Relaxed point defects in Ag3InGa2Se6 (I-4)

Each is one defect in a periodic cell, named by the atoms that it adds and removes. Nearby atoms may have rearranged, and its site needn't be the most stable one. Unless it was free, the lattice is the bulk crystal's, which may come from another functional.

Sn in place of one In atom (Ag24Ga16In7Se48Sn, charge -1), loosely relaxed in r2SCAN+rVV10:
96
Lattice="0 12.0545 0 12.0545 0 0 3.0136 3.0136 -16.8429" pbc="T T T"
Ag 3.031 3.019 -16.792
Ag 9.035 3.031 -16.832
Ag 9.043 9.052 -16.827
Se 4.541 7.479 -15.626
Se 13.533 10.647 -15.6
Se 7.516 4.705 -15.504
Se 13.591 4.768 -15.513
Se 10.535 7.345 -15.502
Se 7.511 10.728 -15.508
Se 4.483 13.345 -15.462
Se 10.51 13.375 -15.513
Ag 11.999 3.118 -14.187
Ga 3.048 6.185 -14.232
Ga 2.885 12.004 -14.191
Ga 8.999 12.063 -14.153
Ag 5.901 3.092 -14.083
Ga 9.02 6.024 -14.149
Ag 5.995 9.073 -14.097
Ag 12.002 9.078 -14.125
Se 13.47 13.399 -12.951
Se 4.41 4.844 -12.858
Se 10.407 4.63 -12.753
Se 7.644 7.474 -12.802
Se 13.661 7.519 -12.817
Se 10.377 10.636 -12.786
Se 4.358 10.675 -12.78
Se 7.61 13.523 -12.822
Sn 3.359 2.674 -11.431
In 9.034 2.995 -11.268
Ag 12.211 5.931 -11.277
In 3.03 9.038 -11.269
In 9.057 9.007 -11.263
Ag 12.035 12.027 -11.286
Ag 5.99 12.135 -11.28
Ag 6.058 6.071 -11.247
Se 13.59 4.2 -9.915
Se 7.423 4.373 -9.77
Se 10.695 7.581 -9.837
Se 7.431 10.425 -9.824
Se 13.461 10.433 -9.787
Se 10.61 13.631 -9.772
Se 4.588 7.63 -9.739
Se 4.779 13.387 -9.348
Ga 12.088 3.005 -8.486
Ag 2.949 5.899 -8.507
Ag 9.043 6.019 -8.467
Ga 6.046 9.033 -8.42
Ga 12.059 9.004 -8.445
Ag 8.98 12.023 -8.407
Ga 6.138 2.929 -8.294
Ag 2.909 11.914 -8.236
Se 4.66 4.422 -7.081
Se 10.681 4.436 -7.116
Se 1.444 7.596 -7.109
Se 7.482 7.626 -7.082
Se 10.647 10.423 -7.092
Se 1.392 1.625 -7.029
Se 4.666 10.374 -6.974
Se 7.614 1.632 -6.894
In 6.041 6.039 -5.621
In 12.07 6.027 -5.618
In 12.044 12.038 -5.614
In 6.068 12.064 -5.603
Ag 3.052 3.039 -5.528
Ag 2.97 9.004 -5.5
Ag 9.045 9.054 -5.506
Ag 9.205 3.106 -5.413
Se 4.463 1.376 -4.079
Se 1.586 4.653 -4.073
Se 7.598 4.659 -4.073
Se 4.477 7.412 -4.073
Se 10.496 7.409 -4.076
Se 1.57 10.676 -4.068
Se 10.534 1.352 -4.015
Se 7.607 10.668 -4.04
Ag 6.036 3.007 -2.711
Ag 12.094 3.031 -2.681
Ga 3.036 6.035 -2.728
Ga 9.03 6.046 -2.73
Ag 6 9.067 -2.681
Ag 12.018 9.079 -2.695
Ga 9.05 12.049 -2.697
Ga 3.014 12.065 -2.72
Se 7.712 1.498 -1.361
Se 4.362 4.537 -1.377
Se 10.332 4.513 -1.405
Se 7.696 7.534 -1.376
Se 1.711 7.572 -1.419
Se 1.698 1.498 -1.342
Se 4.319 10.574 -1.339
Se 10.358 10.567 -1.312
Ag 12.049 6.051 -0.161
Ga 3.027 3.038 -0.023
Ga 9.033 3.018 -0.018
Ga 9.009 9.035 -0.008
Ga 2.99 9.054 0.002

Sn in place of one In atom (Ag24Ga16In7Se48Sn, atomic moments summing to 0.7 μB), relaxed in r2SCAN+rVV10:
96
Lattice="0 12.0545 0 12.0545 0 0 3.0136 3.0136 -16.8429" pbc="T T T"
Ag 9.045 3.013 -16.833
Ag 9.045 9.039 -16.831
Ag 3.017 15.064 -16.832
Se 7.534 4.702 -15.511
Se 13.566 4.709 -15.508
Se 10.547 7.344 -15.504
Se 4.536 7.382 -15.533
Se 7.534 10.728 -15.505
Se 13.546 10.692 -15.534
Se 4.517 13.364 -15.506
Se 10.546 13.374 -15.507
Ga 9.036 6.023 -14.159
Ga 3.017 6.068 -14.196
Ga 3.004 12.008 -14.194
Ga 9.041 12.049 -14.158
Ag 6.04 2.996 -14.138
Ag 12.053 3.017 -14.139
Ag 6.045 9.037 -14.122
Ag 12.049 9.028 -14.124
Se 4.437 4.647 -12.866
Se 13.642 13.423 -12.853
Se 10.413 4.583 -12.797
Se 7.663 7.452 -12.786
Se 13.688 7.456 -12.791
Se 4.39 10.609 -12.801
Se 10.416 10.612 -12.796
Se 7.663 13.479 -12.788
Sn 3.025 3.002 -11.257
In 9.04 3.007 -11.256
Ag 6.026 6.02 -11.309
Ag 12.045 6.014 -11.328
In 3.015 9.035 -11.263
In 9.042 9.035 -11.262
Ag 6.021 12.039 -11.325
Ag 12.04 12.038 -11.311
Se 7.441 4.419 -9.781
Se 4.615 7.625 -9.785
Se 10.645 7.624 -9.793
Se 7.44 10.444 -9.79
Se 13.464 10.444 -9.789
Se 10.64 13.651 -9.779
Se 13.405 4.463 -9.719
Se 4.683 13.591 -9.699
Ga 6.073 2.999 -8.384
Ga 12.009 3.018 -8.386
Ag 3.018 6.031 -8.396
Ag 9.035 6.038 -8.412
Ga 6.03 9.037 -8.428
Ga 12.057 9.027 -8.43
Ag 2.984 12.043 -8.389
Ag 9.034 12.045 -8.408
Se 1.4 1.619 -7.051
Se 4.629 4.413 -7.065
Se 1.416 7.639 -7.053
Se 7.442 7.641 -7.06
Se 4.618 10.442 -7.065
Se 10.647 10.44 -7.074
Se 7.48 1.601 -7.02
Se 10.604 4.429 -7.031
In 6.03 6.029 -5.597
In 12.056 6.028 -5.593
In 6.03 12.046 -5.593
In 12.058 12.042 -5.598
Ag 3.022 3.021 -5.506
Ag 9.046 3.017 -5.454
Ag 3.021 9.048 -5.504
Ag 9.051 9.044 -5.507
Se 4.461 1.381 -4.067
Se 10.503 1.371 -4.052
Se 1.573 4.647 -4.06
Se 4.462 7.412 -4.066
Se 10.49 7.414 -4.06
Se 1.573 10.672 -4.057
Se 7.602 10.668 -4.059
Se 7.587 4.655 -4.048
Ag 6.03 3.005 -2.683
Ag 12.064 3.013 -2.681
Ga 3.024 6.029 -2.717
Ga 9.044 6.035 -2.715
Ag 6.029 9.04 -2.685
Ag 12.058 9.04 -2.681
Ga 3.02 12.058 -2.714
Ga 9.048 12.051 -2.714
Se 1.693 1.493 -1.352
Se 7.72 1.49 -1.357
Se 4.346 4.531 -1.359
Se 10.357 4.522 -1.367
Se 1.697 7.525 -1.363
Se 7.713 7.523 -1.356
Se 4.341 10.559 -1.355
Se 10.366 10.554 -1.35
Ga 3.019 3.015 -0.022
Ga 9.039 3.01 -0.019
Ag 12.055 6.02 -0.024
Ga 3.018 9.039 -0.019
Ga 9.037 9.037 -0.019

Sn in place of one In atom (Ag54Ga36In17Se108Sn, charge +1), relaxed in r2SCAN+rVV10:
216
Lattice="18.0818 0 0 0 18.0818 0 9.0409 9.0409 16.8429" pbc="T T T"
Ag 0.01 6.014 0.019
Ag 6.033 6.024 0.016
Ag 12.053 6.026 0.009
Ga 9.04 9.038 -0.002
Ag 12.055 12.05 0.006
Ag 6.031 12.05 0.009
Ag 18.076 12.062 0.014
Ag 6.031 18.082 0.022
Ag 12.056 18.077 0.009
Se 10.552 1.686 1.347
Se 16.566 1.673 1.341
Se 4.522 7.716 1.345
Se 10.549 7.714 1.348
Se 16.578 7.711 1.341
Se 1.5 10.362 1.345
Se 13.556 10.357 1.346
Se 10.553 13.744 1.344
Se 1.516 16.401 1.34
Se 4.516 1.685 1.358
Se 1.513 4.313 1.37
Se 7.53 4.327 1.352
Se 13.558 4.333 1.35
Se 7.529 10.357 1.35
Se 4.523 13.741 1.35
Se 16.57 13.76 1.365
Se 7.529 16.385 1.355
Se 13.563 16.389 1.354
Ga 6.027 3.011 2.705
Ga 12.049 3.012 2.697
Ga 18.031 3.032 2.675
Ag 3.019 6.031 2.706
Ag 9.04 6.024 2.705
Ag 15.062 6.035 2.701
Ga 6.026 9.033 2.701
Ga 12.048 9.038 2.699
Ga 18.08 9.034 2.691
Ag 3.021 12.039 2.701
Ag 9.043 12.048 2.698
Ag 15.068 12.041 2.703
Ga 18.134 15.039 2.67
Ga 6.029 15.06 2.704
Ga 12.051 15.063 2.701
Ag 3.047 18.065 2.713
Ag 9.041 18.079 2.702
Ag 15.048 18.077 2.71
Se 19.463 7.6 4.049
Se 4.642 4.449 4.058
Se 10.669 4.443 4.057
Se 16.692 4.452 4.067
Se 7.404 7.591 4.056
Se 13.43 7.598 4.057
Se 4.645 10.471 4.062
Se 10.669 10.474 4.059
Se 16.697 10.467 4.051
Se 7.408 13.62 4.055
Se 13.434 13.618 4.051
Se 19.467 13.614 4.065
Se 4.65 16.493 4.082
Se 10.667 16.498 4.057
Se 16.717 16.506 4.066
Se 13.426 19.649 4.066
Se 19.448 19.638 4.062
Se 7.409 19.651 4.057
Ag 3.024 3.013 5.523
Ag 9.039 3.007 5.521
Ag 15.048 3.023 5.515
Ag 3.01 9.032 5.52
Ag 9.031 9.033 5.521
Ag 15.06 9.036 5.515
Ag 3.014 15.039 5.531
Ag 9.032 15.061 5.519
Ag 15.047 15.052 5.521
In 6.025 6.024 5.592
In 12.047 6.023 5.581
In 18.083 6.043 5.588
In 6.029 12.047 5.586
In 12.05 12.046 5.59
In 18.075 12.026 5.589
In 6.046 18.072 5.594
In 12.03 18.08 5.589
Sn 18.079 18.077 5.578
Se 19.687 4.617 7.045
Se 16.475 13.458 7.045
Se 19.669 16.685 7.046
Se 16.486 19.472 7.041
Se 7.634 4.611 7.056
Se 13.653 4.608 7.06
Se 4.423 7.439 7.062
Se 10.453 7.437 7.058
Se 16.472 7.441 7.059
Se 7.626 10.635 7.064
Se 13.658 10.636 7.058
Se 19.689 10.634 7.063
Se 4.43 13.467 7.069
Se 10.446 13.462 7.056
Se 7.64 16.663 7.07
Se 13.65 16.657 7.052
Se 4.431 19.499 7.056
Se 10.446 19.495 7.068
Ga 9.042 6.025 8.412
Ga 15.063 6.025 8.409
Ga 21.099 6.028 8.414
Ag 6.022 9.037 8.443
Ag 12.05 9.04 8.431
Ag 18.075 9.039 8.435
Ga 9.039 12.048 8.415
Ga 15.062 12.048 8.414
Ga 21.098 12.051 8.416
Ag 18.061 15.047 8.43
Ag 6.029 15.073 8.44
Ag 12.037 15.057 8.438
Ga 15.047 18.026 8.44
Ga 9.043 18.08 8.429
Ga 21.108 18.133 8.442
Ag 6.035 21.108 8.441
Ag 12.042 21.101 8.431
Ag 18.075 21.121 8.419
Se 7.631 7.428 9.779
Se 13.659 7.43 9.776
Se 19.682 7.428 9.775
Se 10.454 10.65 9.782
Se 16.48 10.654 9.78
Se 22.502 10.651 9.787
Se 7.63 13.459 9.782
Se 13.657 13.461 9.777
Se 19.682 13.47 9.769
Se 10.459 16.68 9.791
Se 16.493 16.67 9.797
Se 22.482 16.674 9.767
Se 7.626 19.485 9.785
Se 13.676 19.496 9.759
Se 19.668 19.507 9.783
Se 10.451 22.705 9.785
Se 16.477 22.697 9.774
Se 22.505 22.703 9.781
In 9.04 9.039 11.244
In 15.068 9.042 11.243
In 21.09 9.035 11.248
In 9.042 15.065 11.25
In 9.039 21.096 11.25
Ag 12.057 12.054 11.33
Ag 18.09 12.056 11.327
Ag 24.113 12.053 11.332
In 15.067 15.049 11.263
In 21.085 15.064 11.262
Ag 12.068 18.095 11.328
Ag 24.104 18.075 11.328
In 15.073 21.098 11.262
In 21.096 21.112 11.264
Ag 12.058 24.112 11.328
Ag 18.082 24.108 11.326
Ag 24.111 24.108 11.327
Ag 18.094 18.091 11.354
Se 10.614 7.658 12.779
Se 16.64 7.658 12.774
Se 22.666 7.654 12.78
Se 7.472 10.42 12.782
Se 13.502 10.424 12.783
Se 19.523 10.42 12.78
Se 10.615 13.684 12.784
Se 16.646 13.677 12.789
Se 22.67 13.686 12.781
Se 7.469 16.45 12.781
Se 13.503 16.451 12.783
Se 19.525 16.451 12.795
Se 10.614 19.712 12.78
Se 16.639 19.713 12.79
Se 22.666 19.713 12.78
Se 7.472 22.481 12.785
Se 13.496 22.479 12.786
Se 19.518 22.484 12.792
Ga 12.058 9.036 14.123
Ga 18.08 9.037 14.128
Ga 24.109 9.038 14.124
Ag 9.041 12.054 14.15
Ag 21.092 12.056 14.145
Ga 12.056 15.067 14.132
Ga 18.079 15.068 14.142
Ga 24.111 15.069 14.135
Ga 12.054 21.093 14.133
Ga 18.082 21.095 14.14
Ga 24.114 21.097 14.131
Ag 15.075 24.112 14.149
Ag 15.071 12.051 14.164
Ag 9.042 18.08 14.155
Ag 15.071 18.082 14.16
Ag 21.098 18.087 14.159
Ag 9.048 24.112 14.151
Ag 21.095 24.114 14.159
Se 10.732 10.534 15.485
Se 16.758 10.531 15.499
Se 22.78 10.533 15.486
Se 13.377 13.568 15.501
Se 19.404 13.566 15.496
Se 25.432 13.565 15.498
Se 10.729 16.558 15.498
Se 16.756 16.565 15.498
Se 22.785 16.563 15.493
Se 13.376 19.597 15.495
Se 19.403 19.594 15.496
Se 25.435 19.6 15.496
Se 10.734 22.596 15.498
Se 16.756 22.593 15.495
Se 22.787 22.591 15.495
Se 13.388 25.629 15.49
Se 19.402 25.625 15.496
Se 25.432 25.622 15.488
Ag 9.041 9.04 16.831
Ga 12.057 12.042 16.828
Ga 18.082 12.049 16.838
Ga 24.093 12.053 16.826
Ga 12.053 18.08 16.836
Ga 24.108 18.08 16.834
Ga 12.075 24.107 16.825
Ga 18.08 24.108 16.837
Ga 24.105 24.113 16.825

Mg in place of one Ag atom (Ag23Ga16In8MgSe48, charge +1), relaxed in r2SCAN+rVV10:
96
Lattice="0 12.0545 0 12.0545 0 0 3.0136 3.0136 -16.8429" pbc="T T T"
Ag 9.045 3.018 -16.826
Ga 6.028 6.034 -16.815
Ag 3.019 9.042 -16.832
Ag 9.044 9.042 -16.833
Ga 12.054 12.046 -16.811
Se 7.532 4.694 -15.494
Se 13.608 4.681 -15.531
Se 10.558 7.332 -15.506
Se 4.517 7.359 -15.489
Se 7.52 10.745 -15.507
Se 13.564 10.718 -15.487
Se 4.474 13.396 -15.534
Se 10.543 13.382 -15.494
Ag 6.023 2.998 -14.135
Ag 12.062 3.01 -14.136
Ga 3.05 6.024 -14.117
Ga 9.044 6.019 -14.141
Ag 6.043 9.042 -14.119
Ag 12.04 9.029 -14.117
Ga 2.983 12.046 -14.118
Ga 9.03 12.054 -14.14
Se 4.405 4.569 -12.777
Se 10.428 4.579 -12.797
Se 13.689 7.448 -12.798
Se 7.666 7.457 -12.79
Se 4.396 10.622 -12.798
Se 10.414 10.617 -12.792
Se 7.65 13.49 -12.79
Se 13.681 13.5 -12.777
In 9.04 3.012 -11.255
Ag 6.033 6.025 -11.311
Ag 12.048 6.017 -11.317
In 3.014 9.037 -11.258
Ag 12.041 12.048 -11.312
Ag 6.023 12.05 -11.311
In 3.015 3.01 -11.225
In 9.041 9.038 -11.249
Se 7.441 4.425 -9.785
Se 13.463 4.433 -9.78
Se 4.616 7.625 -9.792
Se 10.642 7.616 -9.79
Se 7.437 10.455 -9.787
Se 13.465 10.451 -9.794
Se 4.619 13.644 -9.774
Se 10.638 13.652 -9.785
Ga 6.036 3.007 -8.427
Ga 12.048 3.014 -8.433
Ag 3.015 6.032 -8.4
Ag 9.033 6.031 -8.4
Ga 6.028 9.038 -8.434
Ga 12.058 9.027 -8.44
Ag 3.006 12.045 -8.397
Ag 9.03 12.059 -8.403
Se 1.415 1.618 -7.069
Se 4.617 4.413 -7.07
Se 10.641 4.422 -7.067
Se 1.416 7.639 -7.06
Se 7.441 7.644 -7.061
Se 4.616 10.44 -7.063
Se 10.64 10.438 -7.082
Se 7.447 1.614 -7.049
In 6.029 6.025 -5.61
In 12.058 6.026 -5.603
In 6.027 12.052 -5.605
In 12.054 12.051 -5.632
Ag 3.016 3.019 -5.509
Ag 9.05 3.027 -5.502
Ag 3.024 9.032 -5.504
Ag 9.052 9.042 -5.509
Se 4.455 1.382 -4.057
Se 10.505 1.387 -4.069
Se 1.566 4.639 -4.056
Se 7.602 4.656 -4.058
Se 4.464 7.402 -4.058
Se 10.499 7.42 -4.058
Se 1.556 10.664 -4.073
Se 7.604 10.672 -4.059
Ag 6.027 3.031 -2.69
Ag 12.063 3.009 -2.671
Ga 3.017 6.022 -2.719
Ga 9.052 6.038 -2.72
Ag 6.038 9.027 -2.686
Ag 12.056 9.049 -2.67
Ga 3.026 12.02 -2.748
Ga 9.034 12.084 -2.747
Se 7.71 1.496 -1.363
Se 10.372 4.531 -1.353
Se 1.689 7.523 -1.356
Se 4.352 10.56 -1.36
Se 1.68 1.453 -1.328
Se 4.323 4.517 -1.341
Se 7.737 7.535 -1.342
Se 10.378 10.598 -1.325
Ga 9.036 3.014 -0.041
Ga 3.022 9.041 -0.044
Mg 0.002 12.054 -0.012

Cl in place of one Se atom (Ag24ClGa16In8Se47, charge +1), relaxed in r2SCAN+rVV10:
96
Lattice="0 12.0545 0 12.0545 0 0 3.0136 3.0136 -16.8429" pbc="T T T"
Ag 3.04 3.014 -16.814
Ga 5.915 5.948 -16.782
Ag 15.013 9.017 -16.788
Ga 6.021 12.05 -16.839
Ag 9.04 14.981 -16.812
Ag 9.364 9.279 -16.621
Se 7.559 4.718 -15.567
Se 13.579 4.702 -15.495
Se 10.521 7.299 -15.524
Se 4.518 7.372 -15.473
Se 7.527 10.7 -15.507
Se 13.541 10.733 -15.481
Se 4.527 13.368 -15.481
Se 10.571 13.358 -15.473
Ag 6.046 3.057 -14.163
Ag 12.003 9.017 -14.155
Ag 12.074 3.02 -14.114
Ga 3.002 6.023 -14.119
Ga 9.016 6.024 -14.124
Ag 6.033 9.049 -14.078
Ga 3.004 12.05 -14.132
Ga 9.036 12.039 -14.14
Se 4.397 4.585 -12.788
Se 10.407 4.581 -12.803
Se 7.651 7.456 -12.769
Se 13.674 7.48 -12.799
Se 4.389 10.622 -12.777
Se 10.41 10.601 -12.78
Se 7.648 13.5 -12.819
Se 13.682 13.485 -12.777
In 9.033 3.003 -11.264
Ag 6.007 6.019 -11.3
Ag 12.041 6.025 -11.34
Ag 12.048 12.033 -11.319
Ag 6.047 12.056 -11.328
In 3.015 3.004 -11.249
In 3.005 9.043 -11.25
In 9.044 9.028 -11.228
Se 7.444 4.429 -9.792
Se 13.454 4.429 -9.802
Se 4.608 7.633 -9.783
Se 10.651 7.608 -9.772
Se 7.435 10.457 -9.782
Se 13.467 10.459 -9.778
Se 4.621 13.642 -9.792
Se 10.636 13.645 -9.802
Ga 6.03 3.009 -8.452
Ga 12.043 3.01 -8.453
Ag 2.98 6.042 -8.423
Ag 9.029 6.025 -8.386
Ga 12.063 9.036 -8.43
Ga 6.013 9.055 -8.43
Ag 3.028 12.049 -8.398
Ag 9.033 12.067 -8.406
Se 1.405 1.609 -7.087
Se 7.436 1.624 -7.067
Se 4.602 4.422 -7.105
Se 10.634 4.399 -7.063
Se 7.426 7.647 -7.063
Se 10.636 10.441 -7.082
Se 1.431 7.657 -7.044
Se 4.602 10.436 -7.037
Ag 3.016 3.014 -5.567
In 6.002 6.023 -5.641
In 12.056 6.023 -5.638
In 6.024 12.069 -5.609
In 12.049 12.053 -5.626
Ag 9.001 3.036 -5.486
Ag 9.068 9.015 -5.519
Ag 3.065 8.992 -5.445
Se 4.442 1.415 -4.062
Se 10.481 1.386 -4.088
Se 1.581 4.629 -4.085
Se 7.572 4.697 -4.054
Se 10.52 7.403 -4.072
Se 1.585 10.686 -4.087
Se 7.631 10.691 -4.105
Se 4.514 7.382 -3.984
Ag 6.29 2.792 -2.896
Ga 2.914 6.106 -2.776
Ag 12.01 3.046 -2.73
Ga 9.061 6.047 -2.724
Ag 12.094 9.04 -2.71
Ag 6.026 9.172 -2.705
Ga 9.079 12.037 -2.724
Ga 3.005 12.065 -2.722
Se 1.648 1.522 -1.397
Se 10.347 4.533 -1.356
Se 7.752 7.618 -1.442
Se 10.417 10.56 -1.361
Se 7.758 1.414 -1.29
Cl 4.09 4.529 -1.348
Se 1.66 7.499 -1.304
Se 4.3 10.566 -1.347
Ga 9.059 2.995 -0.012
Ga 9.074 9.066 -0.018

Cl in place of one Se atom (Ag24ClGa16In8Se47, charge -1), relaxed in r2SCAN+rVV10:
96
Lattice="0 12.0545 0 12.0545 0 0 3.0136 3.0136 -16.8429" pbc="T T T"
Ag 8.981 3.027 -16.803
Ag 15.06 3.041 -16.83
Ga 12.117 6.01 -16.809
Se 4.506 13.329 -15.55
Se 10.557 13.328 -15.565
Se 7.497 4.697 -15.457
Se 4.493 7.314 -15.495
Se 10.535 7.324 -15.524
Se 7.53 10.698 -15.495
Se 13.555 10.687 -15.518
Se 13.562 4.655 -15.419
Ga 2.982 12.038 -14.181
Ga 9.082 12.008 -14.185
Ag 5.882 3.012 -14.138
Ag 11.939 2.983 -14.123
Ga 3.009 6.005 -14.108
Ga 9.038 6.019 -14.14
Ag 5.999 9.009 -14.14
Ag 12.05 8.979 -14.133
Se 7.781 13.621 -12.956
Se 7.677 7.489 -12.79
Se 4.348 10.595 -12.822
Se 10.459 10.601 -12.783
Se 13.689 13.521 -12.829
Se 4.415 4.638 -12.704
Se 10.455 4.652 -12.744
Se 13.674 7.434 -12.736
Ag 5.902 12.383 -11.703
Ag 12.061 12.124 -11.33
In 2.971 3.043 -11.242
In 9.06 3.049 -11.244
Ag 6.046 6.137 -11.241
Ag 11.954 6.169 -11.161
In 3.02 9.014 -11.231
In 9.029 9.073 -11.224
Se 7.347 10.748 -10.144
Se 7.383 4.386 -9.799
Se 13.456 4.483 -9.763
Se 13.354 10.37 -9.836
Se 4.547 13.594 -9.843
Se 10.642 13.668 -9.769
Se 4.667 7.737 -9.676
Se 10.413 7.581 -9.588
Ga 5.953 9.512 -8.636
Ag 8.951 12.021 -8.468
Ag 2.824 12.063 -8.5
Ga 5.919 2.97 -8.448
Ga 12.059 3.034 -8.416
Ga 11.996 8.981 -8.381
Ag 3.053 6.015 -8.261
Ag 8.72 5.975 -8.073
Cl 7.515 8.706 -7.265
Se 7.457 1.643 -7.079
Se 10.634 10.51 -7.089
Se 4.498 10.613 -7.089
Se 1.428 1.658 -7.039
Se 4.669 4.386 -7.031
Se 10.656 4.407 -7.043
Se 1.441 7.703 -6.99
In 6.866 5.809 -6.038
In 12.134 5.978 -5.609
In 12.112 12.047 -5.605
In 6.066 12.083 -5.61
Ag 3.059 3.077 -5.489
Ag 9.02 3.091 -5.412
Ag 3.306 8.944 -5.341
Ag 9.374 9.253 -5.18
Se 4.704 7.046 -4.358
Se 10.477 1.324 -4.084
Se 4.438 1.353 -4.067
Se 10.452 7.23 -4.07
Se 1.616 10.591 -4.112
Se 1.557 4.596 -3.997
Se 7.521 10.64 -3.988
Se 7.521 4.431 -3.775
Ga 3.178 6.005 -2.861
Ag 5.808 8.821 -2.855
Ag 12.018 8.939 -2.787
Ag 11.989 2.946 -2.65
Ga 9.027 5.851 -2.651
Ga 3.025 11.991 -2.732
Ga 9.054 11.998 -2.707
Ag 5.926 2.772 -2.457
Se 1.809 7.525 -1.494
Se 1.718 1.46 -1.367
Se 7.743 7.535 -1.449
Se 4.393 10.514 -1.384
Se 10.428 10.51 -1.379
Se 4.351 4.53 -1.309
Se 7.81 1.406 -1.246
Se 10.464 4.537 -1.216
Ga 3.043 9.012 -0.053
Ga 9.064 8.996 -0.067
Ga 3.013 3.01 -0.018
Ag 0.171 6.149 -0.01
Ag 6.092 6.078 -0.034

Cl in place of one Se atom (Ag24ClGa16In8Se47, atomic moments summing to 0.7 μB), relaxed in r2SCAN+rVV10:
96
Lattice="0 12.0545 0 12.0545 0 0 3.0136 3.0136 -16.8429" pbc="T T T"
Ag 3.027 3.041 -16.834
Ag 9.047 3.028 -16.819
Ga 12.108 6.022 -16.824
Se 7.526 4.692 -15.487
Se 13.564 4.669 -15.454
Se 4.511 7.325 -15.501
Se 10.552 7.341 -15.52
Se 7.535 10.72 -15.492
Se 13.567 10.701 -15.516
Se 10.556 13.349 -15.521
Se 4.52 13.352 -15.539
Ag 5.947 3.018 -14.151
Ga 9.045 6.024 -14.162
Ga 3.002 12.048 -14.179
Ga 9.054 12.04 -14.152
Ag 11.989 3.001 -14.116
Ga 3.006 6.016 -14.129
Ag 6.008 9.024 -14.148
Ag 12.048 9.024 -14.132
Se 7.706 13.569 -12.859
Se 10.439 4.637 -12.766
Se 13.666 7.444 -12.766
Se 7.678 7.482 -12.808
Se 4.372 10.606 -12.816
Se 10.443 10.618 -12.775
Se 13.689 13.502 -12.819
Se 4.4 4.614 -12.75
Ag 5.988 12.182 -11.494
In 2.979 3.032 -11.258
In 9.034 3.067 -11.252
Ag 6.032 6.102 -11.319
In 2.997 9.04 -11.271
In 9.069 9.025 -11.25
Ag 12.057 12.11 -11.321
Ag 11.966 6.139 -11.222
Se 7.438 10.606 -9.964
Se 7.375 4.433 -9.779
Se 13.438 4.464 -9.793
Se 4.628 7.686 -9.75
Se 13.389 10.401 -9.816
Se 4.562 13.605 -9.831
Se 10.622 13.681 -9.788
Se 10.475 7.565 -9.615
Ga 5.95 9.334 -8.61
Ga 5.942 2.972 -8.464
Ag 2.878 12.063 -8.46
Ga 12.03 3.04 -8.438
Ag 2.97 6.06 -8.364
Ga 12.017 8.989 -8.406
Ag 8.984 12.087 -8.422
Ag 8.76 5.95 -8.126
Cl 7.398 8.186 -7.233
Se 1.402 1.659 -7.06
Se 7.44 1.67 -7.064
Se 4.591 4.404 -7.113
Se 10.642 10.505 -7.112
Se 4.571 10.552 -7.091
Se 10.642 4.436 -7.036
Se 1.438 7.706 -6.995
In 6.475 5.786 -5.811
In 12.131 6.001 -5.594
In 12.111 12.038 -5.608
In 6.068 12.087 -5.607
Ag 3.039 3.05 -5.517
Ag 9.079 3.021 -5.443
Ag 3.235 8.999 -5.407
Ag 9.334 9.28 -5.258
Se 4.644 7.158 -4.274
Se 10.512 1.323 -4.064
Se 4.442 1.365 -4.084
Se 10.459 7.299 -4.089
Se 1.613 10.61 -4.097
Se 1.571 4.602 -4.018
Se 7.539 10.649 -4.016
Se 7.624 4.45 -3.831
Ga 3.13 6.002 -2.803
Ag 5.885 8.892 -2.791
Ag 12.013 8.986 -2.765
Ga 3.03 12.01 -2.727
Ga 9.06 12.011 -2.708
Ag 12.013 2.974 -2.645
Ga 9.065 5.937 -2.647
Ag 5.943 2.856 -2.537
Se 1.791 7.549 -1.476
Se 1.723 1.476 -1.371
Se 7.744 7.547 -1.416
Se 4.396 10.542 -1.374
Se 10.411 10.533 -1.357
Se 7.789 1.457 -1.308
Se 4.366 4.545 -1.307
Se 10.455 4.554 -1.243
Ga 3.024 3.009 -0.014
Ag 0.162 6.142 -0.004
Ag 6.094 6.088 -0.001
Ga 3.05 9.037 -0.041
Ga 9.059 9.023 -0.031
